Relaxed point defects in NdTaO4 (P2/c)

Each is one defect in a periodic cell, named by the atoms that it adds and removes. Nearby atoms may have rearranged, and its site needn't be the most stable one. Unless it was free, the lattice is the bulk crystal's, which may come from another functional.

Ta in place of one O atom (Nd12O47Ta13, charge +1), loosely relaxed in r2SCAN:
72
Lattice="5.8845 -5.6078 -5.3999 5.8845 5.6078 -5.3999 3.9791 0 10.7984" pbc="T T T"
O 10.105 -0.577 -8.624
Ta 8.741 1.754 -6.772
Nd 11.316 -1.35 -6.736
O 9.884 0.495 -6.003
O 7.37 2.441 -5.497
O 7.265 -3.029 -5.373
O 9.731 -2.485 -5.395
O 12.423 -0.525 -4.807
O 7.255 -0.417 -4.795
Nd 5.697 -4.623 -4.123
Ta 8.559 -1.704 -4.042
Nd 11.001 1.321 -4.043
Nd 5.731 1.388 -4.047
Ta 8.37 3.802 -4.035
Ta 5.884 -1.745 -3.922
O 4.31 -0.488 -3.254
O 9.593 -0.409 -3.195
O 7.003 3.136 -2.76
O 4.236 -3.058 -2.676
O 9.307 -3.055 -2.672
O 4.067 2.433 -2.631
O 9.363 2.452 -2.626
O 6.837 -5.064 -2.11
O 6.827 0.488 -2.109
O 12.095 0.521 -2.103
Ta 7.989 -3.81 -1.366
Nd 10.689 -1.307 -1.305
Ta 8.031 1.709 -1.346
Ta 2.711 1.79 -1.316
Nd 5.299 -1.225 -1.091
O 14.44 0.447 -0.703
O 9.21 0.498 -0.564
O 3.881 0.564 -0.522
O 6.689 -3.083 -0.074
O 11.953 2.5 -0.07
O 6.698 2.438 -0.049
O 9.048 3.131 0.046
O 3.814 -2.553 0.104
O 9.059 -2.452 0.067
O 1.346 -0.587 0.528
O 11.783 -0.522 0.62
O 6.565 -0.452 0.68
Nd 10.338 1.325 1.334
Ta 7.711 3.832 1.344
Ta 12.941 -1.806 1.352
Ta 7.741 -1.742 1.363
Nd 5.097 1.33 1.391
O 3.667 -0.541 2.085
O 8.908 -0.483 2.103
O 8.923 5.061 2.061
O 6.379 -2.468 2.639
O 11.59 -2.504 2.628
O 11.638 3.108 2.63
O 8.734 -3.12 2.748
O 6.372 3.133 2.655
O 8.731 2.445 2.756
O 6.202 0.513 3.324
O 11.52 0.532 3.263
Nd 10.098 -1.254 3.947
Ta 7.397 -3.857 4.022
Nd 4.756 -1.319 4.045
Nd 10.024 4.237 4.007
Ta 7.406 1.73 4.063
O 3.324 0.568 4.75
O 8.595 0.497 4.824
O 6.066 2.452 5.354
O 8.444 -2.539 5.509
O 8.423 3.143 5.46
O 5.901 -0.49 5.999
Ta 7.017 -1.78 6.746
Nd 4.43 1.31 6.739
O 5.527 0.532 8.734

Ta in place of one O atom (Nd12O47Ta13, charge +3, atomic moments summing to 1.5 μB), loosely relaxed in r2SCAN:
72
Lattice="5.8845 -5.6078 -5.3999 5.8845 5.6078 -5.3999 3.9791 0 10.7984" pbc="T T T"
O 10.184 -0.482 -8.724
Nd 11.377 -1.254 -6.947
Ta 8.685 1.726 -6.726
O 9.895 0.518 -5.935
O 7.346 -3.147 -5.458
O 9.633 -2.325 -5.425
O 7.343 2.473 -5.449
O 7.119 -0.417 -4.852
O 12.307 -0.576 -4.731
Nd 5.666 -4.289 -4.078
Ta 8.056 -1.8 -4.134
Nd 5.701 1.335 -4.06
Ta 8.325 3.825 -4.057
Ta 10.77 -1.631 -3.963
Nd 11 1.495 -4.047
O 4.286 -0.512 -3.31
O 9.45 -3.015 -2.762
O 6.994 3.091 -2.777
O 6.961 -2.495 -2.719
O 4.126 2.503 -2.662
O 4.103 -3.157 -2.64
O 9.332 2.426 -2.635
O 6.903 0.45 -2.156
O 6.907 -5.074 -2.142
O 12.042 0.556 -2.099
Ta 8.086 -3.83 -1.39
Nd 5.366 -1.346 -1.395
Ta 2.781 1.749 -1.406
Ta 7.984 1.725 -1.349
Nd 10.63 -1.219 -1.074
O 3.979 0.546 -0.632
O 14.461 0.512 -0.625
O 9.198 0.547 -0.548
O 6.759 -3.199 -0.064
O 6.666 2.476 -0.029
O 11.948 2.473 -0.044
O 9.074 -2.501 0.062
O 3.808 -2.439 0.056
O 9.08 3.156 0.067
O 6.561 -0.585 0.519
O 1.275 -0.512 0.617
O 11.823 -0.446 0.689
Ta 7.748 -1.784 1.346
Nd 5.129 1.002 1.342
Ta 12.98 -1.759 1.369
Nd 10.383 1.356 1.401
Ta 7.867 3.827 1.371
O 3.639 -0.573 2.141
O 8.904 -0.503 2.065
O 8.916 5.134 2.094
O 11.624 -2.468 2.648
O 6.384 -2.422 2.645
O 8.727 -3.136 2.738
O 8.652 2.511 2.72
O 11.616 3.146 2.654
O 6.321 3.24 2.672
O 6.21 0.53 3.337
O 11.47 0.508 3.319
Ta 7.39 -3.851 4.048
Nd 9.969 -1.304 3.99
Nd 4.792 -1.339 4.085
Ta 7.379 1.77 4.093
Nd 10.057 4.301 4.082
O 3.354 0.53 4.766
O 8.574 0.547 4.785
O 8.419 -2.462 5.447
O 6.059 2.514 5.377
O 8.417 3.157 5.451
O 5.893 -0.505 6.003
Nd 4.468 1.325 6.741
Ta 7.069 -1.753 6.75
O 5.587 0.515 8.683

Ta in place of one O atom (Nd12O47Ta13, charge +5), loosely relaxed in r2SCAN:
72
Lattice="5.8845 -5.6078 -5.3999 5.8845 5.6078 -5.3999 3.9791 0 10.7984" pbc="T T T"
O 10.169 -0.45 -8.738
Nd 11.338 -1.174 -6.951
Ta 8.663 1.77 -6.739
O 9.854 0.554 -5.963
O 7.364 -3.1 -5.438
O 9.67 -2.321 -5.438
O 7.344 2.492 -5.429
O 7.128 -0.408 -4.825
O 12.18 -0.676 -4.638
Ta 8.066 -1.792 -4.181
Nd 5.641 -4.293 -4.113
Nd 5.684 1.375 -4.052
Nd 10.969 1.417 -4.051
Ta 10.907 -2.125 -3.98
Ta 8.302 3.814 -4.047
O 4.274 -0.488 -3.354
O 9.579 -2.936 -2.826
O 4.107 -3.133 -2.671
O 7.079 -2.467 -2.726
O 9.273 2.358 -2.66
O 4.124 2.53 -2.654
O 6.975 3.138 -2.728
O 6.882 -5.045 -2.165
O 6.855 0.501 -2.135
O 12.023 0.593 -2.092
Nd 5.335 -1.374 -1.503
Ta 8.079 -3.883 -1.35
Ta 2.794 1.747 -1.418
Ta 7.935 1.772 -1.336
Nd 10.672 -1.107 -1.034
O 3.991 0.542 -0.659
O 14.43 0.519 -0.632
O 9.18 0.61 -0.566
O 6.827 -3.382 0.004
O 9.121 -2.512 -0.008
O 11.932 2.487 -0.045
O 8.971 3.198 0.038
O 3.828 -2.398 0.065
O 6.489 2.494 0.103
O 6.697 -0.745 0.321
O 1.284 -0.494 0.625
O 11.789 -0.423 0.74
Ta 7.825 -1.871 1.328
Nd 5.262 0.567 1.278
Ta 12.974 -1.748 1.382
Nd 10.359 1.39 1.419
Ta 7.896 3.913 1.418
O 8.889 -0.51 2.031
O 8.936 5.206 2.122
O 3.583 -0.588 2.217
O 6.373 -2.391 2.603
O 8.743 -3.144 2.723
O 11.626 -2.456 2.666
O 8.634 2.551 2.705
O 11.612 3.171 2.652
O 6.366 3.345 2.809
O 11.436 0.548 3.337
O 6.192 0.582 3.37
Ta 7.387 -3.823 4.039
Nd 9.952 -1.271 3.967
Nd 4.788 -1.369 4.118
Ta 7.392 1.802 4.117
Nd 10.067 4.324 4.105
O 3.337 0.485 4.791
O 8.594 0.571 4.775
O 8.413 -2.453 5.422
O 6.067 2.567 5.389
O 8.425 3.17 5.467
O 5.886 -0.492 5.989
Ta 7.056 -1.748 6.728
Nd 4.517 1.339 6.729
O 5.595 0.527 8.684

Ta in place of one O atom (Nd12O47Ta13, charge +7), loosely relaxed in r2SCAN:
72
Lattice="5.8845 -5.6078 -5.3999 5.8845 5.6078 -5.3999 3.9791 0 10.7984" pbc="T T T"
O 10.118 -0.595 -8.712
Ta 8.754 1.775 -6.666
O 7.305 2.448 -5.454
O 7.605 -3.195 -5.429
O 10.044 0.737 -5.347
O 12.632 -0.512 -5.177
O 10.007 -2.043 -5.027
O 7.034 -0.689 -4.645
Nd 5.516 -4.458 -4.199
Ta 8.069 3.956 -4.166
Ta 8.305 -1.853 -4.091
Ta 11.028 -0.367 -4.015
Nd 5.745 1.249 -4.037
O 4.266 -0.6 -3.303
O 9.417 -0.673 -2.97
O 6.971 3.028 -2.888
O 11.87 0.787 -2.717
O 4.074 2.369 -2.687
O 4.244 -3.265 -2.575
O 7.841 -2.947 -2.599
O 6.77 -5.4 -2.373
O 9.34 2.326 -2.431
O 6.896 0.385 -2.125
Nd 5.435 4.04 -1.601
Nd 5.458 -1.309 -1.48
Ta 2.713 1.541 -1.495
Ta 8.102 1.517 -1.258
Ta 7.675 -4.318 -1.187
Nd 10.541 -1.468 -1.021
O 14.249 0.385 -0.779
O 4.06 0.572 -0.654
O 9.095 0.257 -0.3
O 6.536 -3.278 -0.158
O 3.563 -2.155 -0.205
O 11.92 2.341 -0.086
O 6.745 2.359 -0.069
O 8.983 -2.591 0.176
O 9.157 2.939 0.152
O 1.156 -0.418 0.378
O 11.762 -0.572 0.645
O 6.404 -0.756 0.679
Nd 5.161 1.169 1.281
Ta 7.814 3.684 1.275
Nd 5.003 -2.859 1.42
Ta 12.937 -1.882 1.356
Ta 7.929 -1.634 1.463
Nd 10.469 1.237 1.461
O 3.684 -0.75 2.023
O 8.878 5.01 1.981
O 8.975 -0.402 2.295
O 5.992 3.632 2.282
O 11.594 -2.607 2.645
O 8.404 2.443 2.745
O 11.698 3 2.689
O 8.754 -3.124 2.755
O 6.594 -2.15 2.91
O 6.071 0.649 3.323
O 11.652 0.408 3.498
Ta 7.339 -3.811 3.982
Nd 9.918 4.174 3.954
Nd 10.078 -1.412 4.096
Nd 4.719 -1.317 4.203
Ta 7.414 1.576 4.208
O 3.383 0.501 4.723
O 8.56 0.331 4.888
O 8.394 -2.613 5.413
O 6.034 2.416 5.378
O 8.404 3.019 5.464
O 5.929 -0.581 6.013
Ta 7.081 -1.832 6.746
Nd 4.405 1.254 6.753
O 5.549 0.31 8.603

Ta in place of one O atom (Nd12O47Ta13, charge -1), loosely relaxed in r2SCAN:
72
Lattice="5.8845 -5.6078 -5.3999 5.8845 5.6078 -5.3999 3.9791 0 10.7984" pbc="T T T"
O 10.046 -0.625 -8.57
Ta 8.764 1.736 -6.796
Nd 11.291 -1.391 -6.702
O 9.891 0.482 -6.008
O 7.395 2.394 -5.48
O 7.221 -3.08 -5.406
O 9.728 -2.55 -5.372
O 7.173 -0.517 -4.78
O 12.384 -0.529 -4.75
Ta 8.408 3.773 -4.066
Nd 5.782 -4.796 -4.012
Ta 8.493 -1.749 -3.994
Nd 5.755 1.331 -4.025
Nd 11.011 1.321 -4.043
Ta 5.922 -2.043 -3.857
O 4.389 -0.588 -3.251
O 9.568 -0.376 -3.233
O 4.212 -3.169 -2.763
O 7.012 3.161 -2.788
O 4.046 2.372 -2.659
O 9.437 -3.032 -2.648
O 9.391 2.486 -2.627
O 12.093 0.547 -2.082
O 6.835 -5.209 -1.981
O 6.785 0.635 -2.01
Ta 7.901 -3.722 -1.492
Nd 10.627 -1.283 -1.341
Ta 2.686 1.765 -1.324
Ta 8.064 1.786 -1.322
Nd 5.386 -1.195 -1.104
O 14.468 0.527 -0.664
O 3.869 0.536 -0.554
O 9.21 0.534 -0.553
O 6.679 -3.066 -0.08
O 6.72 2.487 0
O 11.932 2.488 -0.038
O 3.847 -2.558 0.062
O 9.065 -2.409 0.089
O 9.063 3.171 0.055
O 1.423 -0.623 0.452
O 11.765 -0.526 0.616
O 6.576 -0.424 0.698
Ta 12.906 -1.823 1.352
Ta 7.748 -1.73 1.367
Nd 5.065 1.347 1.372
Nd 10.354 1.325 1.352
Ta 7.701 3.849 1.364
O 3.689 -0.541 2.044
O 8.908 -0.471 2.123
O 8.921 5.084 2.07
O 11.565 -2.507 2.631
O 11.644 3.128 2.635
O 8.714 -3.136 2.709
O 6.37 -2.439 2.65
O 6.399 3.164 2.691
O 8.748 2.464 2.752
O 6.222 0.538 3.312
O 11.506 0.529 3.271
Ta 7.402 -3.818 4.038
Nd 10.086 -1.253 3.992
Nd 4.739 -1.246 4.042
Nd 10.029 4.251 3.993
Ta 7.408 1.761 4.064
O 3.349 0.64 4.67
O 8.606 0.547 4.828
O 8.355 -2.347 5.344
O 6.064 2.451 5.353
O 8.43 3.171 5.463
O 5.916 -0.458 6
Ta 7.029 -1.76 6.721
Nd 4.371 1.33 6.676
O 5.517 0.517 8.685

Ta in place of one O atom (Nd12O47Ta13, charge -3), loosely relaxed in r2SCAN:
72
Lattice="5.8845 -5.6078 -5.3999 5.8845 5.6078 -5.3999 3.9791 0 10.7984" pbc="T T T"
O 10.138 -0.568 -8.635
Ta 8.747 1.793 -6.817
Nd 11.253 -1.36 -6.684
O 9.891 0.522 -6.071
O 7.38 2.42 -5.492
O 7.161 -2.98 -5.435
O 9.674 -2.594 -5.313
O 12.382 -0.548 -4.738
O 7.142 -0.486 -4.638
Ta 5.674 -1.713 -4.113
Ta 8.399 3.769 -4.057
Nd 10.951 1.242 -4.042
Nd 5.721 1.369 -4.027
Nd 5.924 -4.593 -3.944
Ta 8.341 -2.034 -3.739
O 9.556 -0.509 -3.271
O 4.223 -0.422 -3.207
O 4.213 -3.076 -2.799
O 7.004 3.161 -2.769
O 9.366 2.45 -2.64
O 4.088 2.454 -2.598
O 9.742 -3.18 -2.505
O 12.084 0.507 -2.098
O 6.766 0.602 -2.022
O 6.803 -5.159 -1.928
Ta 8.036 -3.726 -1.479
Nd 10.57 -1.313 -1.372
Ta 2.733 1.806 -1.275
Ta 8.027 1.77 -1.33
Nd 5.408 -1.272 -1.194
O 3.888 0.493 -0.576
O 9.174 0.525 -0.562
O 14.465 0.541 -0.588
O 6.697 -3.078 -0.058
O 11.875 2.451 -0.064
O 3.835 -2.559 0.047
O 6.717 2.492 -0.011
O 9.116 -2.488 0.145
O 9.068 3.148 0.064
O 1.398 -0.607 0.503
O 11.774 -0.517 0.617
O 6.563 -0.47 0.652
Ta 7.704 -1.799 1.332
Ta 12.955 -1.77 1.34
Nd 5.065 1.322 1.329
Nd 10.33 1.321 1.333
Ta 7.728 3.856 1.371
O 3.694 -0.573 2.041
O 8.89 -0.508 2.064
O 8.918 5.096 2.11
O 6.354 -2.479 2.632
O 11.626 -2.486 2.614
O 8.711 -3.175 2.713
O 8.785 2.465 2.75
O 11.611 3.125 2.66
O 6.473 3.175 2.716
O 6.283 0.509 3.272
O 11.524 0.539 3.257
Nd 10.117 -1.251 3.889
Ta 7.395 -3.86 4.031
Ta 7.409 1.757 4.045
Nd 10.035 4.289 4.026
Nd 4.751 -1.258 4.051
O 3.435 0.522 4.725
O 8.667 0.564 4.777
O 8.246 -2.346 5.233
O 6.122 2.448 5.371
O 8.461 3.184 5.463
O 5.915 -0.418 5.947
Ta 6.996 -1.758 6.703
Nd 4.416 1.311 6.674
O 5.492 0.576 8.758

Ta in place of one O atom (Nd12O47Ta13, charge +2, atomic moments summing to 0.8 μB), loosely relaxed in r2SCAN:
72
Lattice="5.8845 -5.6078 -5.3999 5.8845 5.6078 -5.3999 3.9791 0 10.7984" pbc="T T T"
O 10.184 -0.488 -8.726
Nd 11.364 -1.265 -6.935
Ta 8.681 1.728 -6.724
O 9.898 0.525 -5.96
O 7.322 -3.177 -5.472
O 9.577 -2.309 -5.495
O 7.334 2.475 -5.453
O 12.329 -0.549 -4.764
O 7.159 -0.406 -4.846
Nd 5.68 -4.283 -4.065
Ta 8.097 -1.816 -4.142
Nd 5.715 1.324 -4.057
Ta 8.326 3.821 -4.057
Ta 10.759 -1.67 -3.982
Nd 10.995 1.434 -4.028
O 4.292 -0.516 -3.303
O 9.431 -3.016 -2.764
O 6.994 3.088 -2.777
O 6.951 -2.518 -2.717
O 4.118 2.483 -2.686
O 4.095 -3.154 -2.642
O 9.335 2.431 -2.625
O 6.906 -5.089 -2.135
O 6.883 0.464 -2.131
O 12.068 0.567 -2.057
Ta 8.069 -3.822 -1.391
Nd 5.38 -1.356 -1.388
Ta 2.779 1.747 -1.411
Ta 7.99 1.731 -1.341
Nd 10.631 -1.212 -1.11
O 3.973 0.541 -0.631
O 14.48 0.526 -0.616
O 9.194 0.544 -0.541
O 6.75 -3.195 -0.058
O 6.669 2.486 -0.026
O 11.952 2.483 -0.032
O 9.07 -2.493 0.059
O 3.804 -2.446 0.059
O 9.075 3.154 0.073
O 6.574 -0.572 0.521
O 1.275 -0.518 0.616
O 11.822 -0.448 0.682
Nd 5.117 1.026 1.348
Ta 7.747 -1.779 1.351
Ta 12.976 -1.759 1.361
Nd 10.375 1.358 1.398
Ta 7.83 3.837 1.367
O 3.628 -0.573 2.147
O 8.908 -0.505 2.078
O 8.902 5.135 2.095
O 11.621 -2.464 2.643
O 8.741 -3.133 2.742
O 6.393 -2.421 2.656
O 8.667 2.502 2.731
O 6.34 3.244 2.688
O 11.612 3.153 2.654
O 6.218 0.526 3.335
O 11.466 0.513 3.312
Nd 9.99 -1.302 4.008
Ta 7.409 -3.834 4.06
Nd 4.785 -1.341 4.087
Ta 7.388 1.769 4.09
Nd 10.048 4.306 4.074
O 3.365 0.543 4.754
O 8.581 0.543 4.793
O 6.06 2.508 5.373
O 8.418 3.16 5.444
O 8.422 -2.449 5.455
O 5.894 -0.5 6.002
Nd 4.459 1.327 6.735
Ta 7.066 -1.748 6.755
O 5.581 0.511 8.671

Ta in place of one O atom (Nd12O47Ta13, charge +4, atomic moments summing to 0.8 μB), loosely relaxed in r2SCAN:
72
Lattice="5.8845 -5.6078 -5.3999 5.8845 5.6078 -5.3999 3.9791 0 10.7984" pbc="T T T"
O 10.188 -0.475 -8.725
Nd 11.369 -1.239 -6.955
Ta 8.68 1.752 -6.729
O 9.881 0.541 -5.952
O 7.361 -3.14 -5.454
O 9.654 -2.3 -5.443
O 7.343 2.497 -5.445
O 7.115 -0.407 -4.858
O 12.16 -0.681 -4.669
Ta 8.031 -1.797 -4.162
Nd 5.651 -4.295 -4.089
Nd 5.706 1.355 -4.06
Ta 8.325 3.838 -4.063
Nd 10.982 1.458 -4.034
Ta 10.728 -1.827 -3.904
O 4.282 -0.495 -3.327
O 7 3.109 -2.772
O 4.1 -3.141 -2.656
O 9.497 -2.914 -2.743
O 6.983 -2.517 -2.735
O 4.131 2.51 -2.654
O 9.331 2.428 -2.643
O 6.922 0.448 -2.174
O 6.902 -5.079 -2.143
O 12.043 0.572 -2.076
Ta 8.066 -3.848 -1.367
Nd 5.35 -1.363 -1.445
Ta 2.777 1.735 -1.42
Ta 7.983 1.735 -1.359
Nd 10.69 -1.139 -1.003
O 3.988 0.544 -0.65
O 14.457 0.524 -0.634
O 9.214 0.577 -0.554
O 6.786 -3.287 -0.03
O 9.094 -2.491 0.033
O 6.665 2.461 -0.018
O 11.947 2.485 -0.043
O 3.82 -2.426 0.055
O 9.062 3.179 0.073
O 6.613 -0.652 0.433
O 1.283 -0.494 0.608
O 11.819 -0.435 0.753
Ta 7.787 -1.816 1.343
Nd 5.231 0.86 1.283
Ta 12.993 -1.769 1.391
Nd 10.379 1.387 1.417
Ta 7.853 3.815 1.387
O 8.894 -0.493 2.049
O 3.64 -0.552 2.139
O 8.868 5.154 2.083
O 6.389 -2.421 2.629
O 11.609 3.17 2.647
O 8.743 -3.128 2.729
O 11.628 -2.477 2.661
O 8.626 2.521 2.719
O 6.299 3.232 2.738
O 6.213 0.526 3.345
O 11.451 0.536 3.334
Ta 7.395 -3.825 4.046
Nd 9.964 -1.285 3.969
Nd 4.787 -1.349 4.081
Ta 7.37 1.768 4.115
Nd 10.049 4.314 4.087
O 3.348 0.523 4.761
O 8.581 0.554 4.787
O 8.423 -2.451 5.438
O 6.061 2.53 5.397
O 8.418 3.161 5.459
O 5.89 -0.49 5.986
Ta 7.061 -1.741 6.736
Nd 4.471 1.321 6.733
O 5.587 0.506 8.67

Ta in place of one O atom (Nd12O47Ta13, charge +6, atomic moments summing to 0.8 μB), loosely relaxed in r2SCAN:
72
Lattice="5.8845 -5.6078 -5.3999 5.8845 5.6078 -5.3999 3.9791 0 10.7984" pbc="T T T"
O 10.1 -0.567 -8.725
Ta 8.761 1.729 -6.665
O 9.983 0.65 -5.527
O 7.583 -3.181 -5.446
O 7.324 2.424 -5.436
O 10.003 -2.065 -5.058
O 12.648 -0.509 -5.141
O 6.966 -0.729 -4.611
Nd 5.518 -4.433 -4.209
Ta 8.323 -1.837 -4.118
Ta 8.122 3.942 -4.13
Ta 11.037 -0.473 -4.039
Nd 5.737 1.259 -4.034
O 4.222 -0.554 -3.28
O 9.391 -0.618 -3.012
O 6.94 3.053 -2.879
O 4.071 2.4 -2.677
O 4.229 -3.234 -2.583
O 8.151 -3.032 -2.649
O 11.929 0.665 -2.541
O 9.283 2.406 -2.449
O 6.751 -5.313 -2.33
O 6.873 0.403 -2.116
Nd 5.421 4.105 -1.616
Ta 2.704 1.564 -1.498
Nd 5.375 -1.257 -1.422
Ta 8.068 1.551 -1.259
Ta 7.743 -4.258 -1.196
Nd 10.544 -1.434 -1.042
O 14.306 0.391 -0.74
O 4.03 0.597 -0.623
O 6.545 -3.174 -0.258
O 9.111 0.304 -0.346
O 3.593 -2.198 -0.144
O 11.93 2.337 -0.094
O 6.739 2.379 -0.055
O 8.975 -2.604 0.149
O 9.163 2.965 0.155
O 1.184 -0.433 0.426
O 11.757 -0.561 0.638
O 6.436 -0.674 0.664
Nd 5.14 1.186 1.317
Ta 7.839 3.686 1.306
Nd 5.006 -3.151 1.405
Ta 12.926 -1.868 1.351
Ta 7.881 -1.65 1.437
Nd 10.462 1.251 1.459
O 3.676 -0.69 2.046
O 8.887 5.009 2.032
O 8.96 -0.433 2.255
O 6.04 3.562 2.355
O 11.582 -2.597 2.636
O 8.728 -3.154 2.746
O 8.457 2.421 2.749
O 11.679 3.014 2.669
O 6.548 -2.21 2.838
O 6.088 0.634 3.332
O 11.59 0.415 3.475
Ta 7.306 -3.89 3.957
Nd 9.957 4.169 3.989
Nd 10.031 -1.418 4.087
Nd 4.741 -1.33 4.156
Ta 7.413 1.599 4.2
O 3.372 0.45 4.772
O 8.552 0.353 4.882
O 8.405 -2.585 5.444
O 6.027 2.432 5.372
O 8.4 3.03 5.471
O 5.918 -0.583 5.999
Ta 7.08 -1.826 6.746
Nd 4.406 1.247 6.752
O 5.543 0.326 8.616

Ta in place of one O atom (Nd12O47Ta13, charge -2, atomic moments summing to 0.8 μB), relaxed in r2SCAN:
72
Lattice="5.8845 -5.6078 -5.3999 5.8845 5.6078 -5.3999 3.9791 0 10.7984" pbc="T T T"
O 10.09 -0.597 -8.607
Ta 8.751 1.77 -6.807
Nd 11.268 -1.371 -6.688
O 9.902 0.515 -6.055
O 7.383 2.412 -5.488
O 7.186 -3.035 -5.402
O 9.692 -2.573 -5.343
O 7.151 -0.511 -4.702
O 12.387 -0.535 -4.749
Ta 8.405 3.775 -4.057
Nd 5.846 -4.7 -3.976
Ta 5.752 -1.864 -3.991
Nd 10.979 1.279 -4.047
Nd 5.743 1.354 -4.028
Ta 8.394 -1.928 -3.834
O 9.567 -0.465 -3.278
O 4.294 -0.488 -3.22
O 4.206 -3.115 -2.785
O 7.005 3.16 -2.78
O 9.63 -3.14 -2.578
O 4.069 2.413 -2.629
O 9.377 2.469 -2.633
O 12.085 0.526 -2.093
O 6.835 -5.179 -1.972
O 6.773 0.615 -2.021
Ta 7.98 -3.706 -1.489
Nd 10.593 -1.302 -1.368
Ta 2.719 1.792 -1.296
Ta 8.043 1.777 -1.33
Nd 5.389 -1.238 -1.135
O 3.878 0.513 -0.562
O 9.191 0.526 -0.567
O 14.459 0.536 -0.618
O 6.693 -3.07 -0.059
O 11.902 2.471 -0.051
O 6.72 2.495 -0.013
O 3.837 -2.561 0.061
O 9.099 -2.452 0.121
O 9.068 3.155 0.062
O 1.409 -0.614 0.479
O 11.768 -0.524 0.609
O 6.585 -0.445 0.672
Ta 12.926 -1.796 1.342
Nd 5.087 1.334 1.341
Nd 10.337 1.317 1.338
Ta 7.731 -1.769 1.353
Ta 7.718 3.857 1.365
O 3.697 -0.556 2.039
O 8.908 -0.497 2.099
O 8.919 5.092 2.095
O 6.36 -2.455 2.643
O 11.599 -2.491 2.628
O 11.619 3.127 2.645
O 8.709 -3.164 2.71
O 6.443 3.169 2.698
O 8.771 2.463 2.751
O 6.257 0.524 3.292
O 11.517 0.536 3.262
Ta 7.392 -3.839 4.031
Nd 10.117 -1.246 3.954
Nd 10.032 4.272 4.009
Nd 4.741 -1.242 4.05
Ta 7.414 1.76 4.054
O 3.381 0.58 4.711
O 8.639 0.557 4.807
O 8.295 -2.335 5.272
O 6.095 2.448 5.36
O 8.446 3.179 5.462
O 5.912 -0.438 5.98
Ta 7.011 -1.765 6.714
Nd 4.394 1.321 6.677
O 5.504 0.556 8.731

Ta in place of one Nd atom (Nd11O48Ta13, charge +2), loosely relaxed in r2SCAN:
72
Lattice="5.8845 -5.6078 -5.3999 5.8845 5.6078 -5.3999 3.9791 0 10.7984" pbc="T T T"
O 10.375 -0.552 -8.831
Ta 8.747 1.746 -6.832
Nd 11.261 -1.36 -6.73
O 9.934 0.526 -6.058
O 7.377 2.445 -5.49
O 9.463 -2.453 -5.39
O 7.109 -3.483 -5.079
O 12.424 -0.51 -4.851
O 7.119 -0.568 -4.817
Nd 5.727 1.322 -4.052
Ta 8.346 3.795 -4.062
Ta 5.729 -4.609 -4.047
Ta 8.301 -1.714 -3.957
Nd 10.996 1.301 -4.045
O 4.335 -0.568 -3.288
O 9.553 -0.513 -3.292
O 4.347 -3.48 -3.021
O 9.334 2.48 -2.713
O 7.004 3.155 -2.737
O 9.397 -3.164 -2.628
O 4.079 2.445 -2.615
O 7.127 -2.272 -2.526
O 6.721 -4.919 -2.341
O 12.183 0.489 -2.08
O 6.832 0.551 -2.095
Ta 8.028 -3.808 -1.359
Nd 5.434 -1.281 -1.312
Nd 10.675 -1.309 -1.333
Ta 2.71 1.748 -1.275
Ta 8.017 1.774 -1.348
O 3.925 0.531 -0.595
O 9.244 0.551 -0.626
O 14.596 0.701 -0.355
O 11.919 2.441 -0.073
O 6.704 -3.173 -0.019
O 3.809 -2.471 -0.019
O 9.045 -2.481 0.018
O 6.665 2.467 -0.049
O 9.035 3.162 0.044
O 6.518 -0.527 0.632
O 11.83 -0.527 0.647
O 1.084 -0.55 0.728
Ta 7.715 -1.779 1.348
Nd 10.346 1.324 1.325
Ta 7.718 3.876 1.349
Ta 12.972 -1.811 1.357
Nd 5.085 1.323 1.372
O 3.605 -0.529 2.047
O 8.916 -0.528 2.062
O 8.894 5.099 2.149
O 6.397 3.159 2.649
O 8.729 -3.172 2.715
O 6.385 -2.482 2.675
O 11.624 -2.472 2.712
O 8.768 2.471 2.742
O 11.851 3.152 2.682
O 11.508 0.531 3.289
O 6.19 0.551 3.321
Nd 4.76 -1.309 4.027
Nd 10 -1.28 4.004
Ta 7.416 1.777 4.042
Nd 10.063 4.247 4.025
Ta 7.404 -3.807 4.055
O 3.249 0.487 4.776
O 8.606 0.558 4.786
O 8.29 -2.252 5.207
O 6.1 2.479 5.409
O 8.427 3.162 5.428
O 5.876 -0.509 5.989
Ta 7.128 -1.71 6.652
Nd 4.434 1.303 6.742
O 5.497 0.529 8.754
